Relaxed structures: I41/amd Sn(110) on I4/mmm WSi2(101)

1 cell of Sn(110) on 1 of WSi2(101), with [001] along [010]; the film is strained by +2.1% and +0.6% in the plane and −0.9% along its normal. The learned potential PET-MAD placed the film on the substrate, for up to three pairs of terminations. DFT then relaxed up to 6 Å on each side of the interface, with the rest of the substrate held and the rest of the film rigid, and the same atoms of each slab alone.

The slab of I4/mmm WSi2(101) alone (8 Si and 4 W atoms), relaxed in r2SCAN+rVV10:
12
Lattice="3.2036 0 0 1.6018 4.2138 0 0 0 24" pbc="T T F"
Si 1.606 3.053 6.679
W 1.604 0.613 7.624
Si 3.206 2.4 8.52
Si 1.604 4.21 9.511
W 1.602 1.793 10.542
Si 3.204 3.591 11.502
Si 3.204 1.195 12.504
W 1.601 2.997 13.47
Si 1.6 0.593 14.499
Si 3.202 2.401 15.503
W 1.603 4.174 16.383
Si 1.596 1.726 17.335

The strained slab of I41/amd Sn(110) alone (6 Sn atoms), relaxed in r2SCAN+rVV10:
6
Lattice="3.2036 0 0 1.6018 4.2138 0 0 0 24" pbc="T T F"
Sn 1.455 3.635 6.905
Sn 3.033 1.703 8.818
Sn 3.248 3.889 10.906
Sn 1.344 1.903 12.995
Sn 2.148 4.007 15.104
Sn 2.935 1.896 17.055
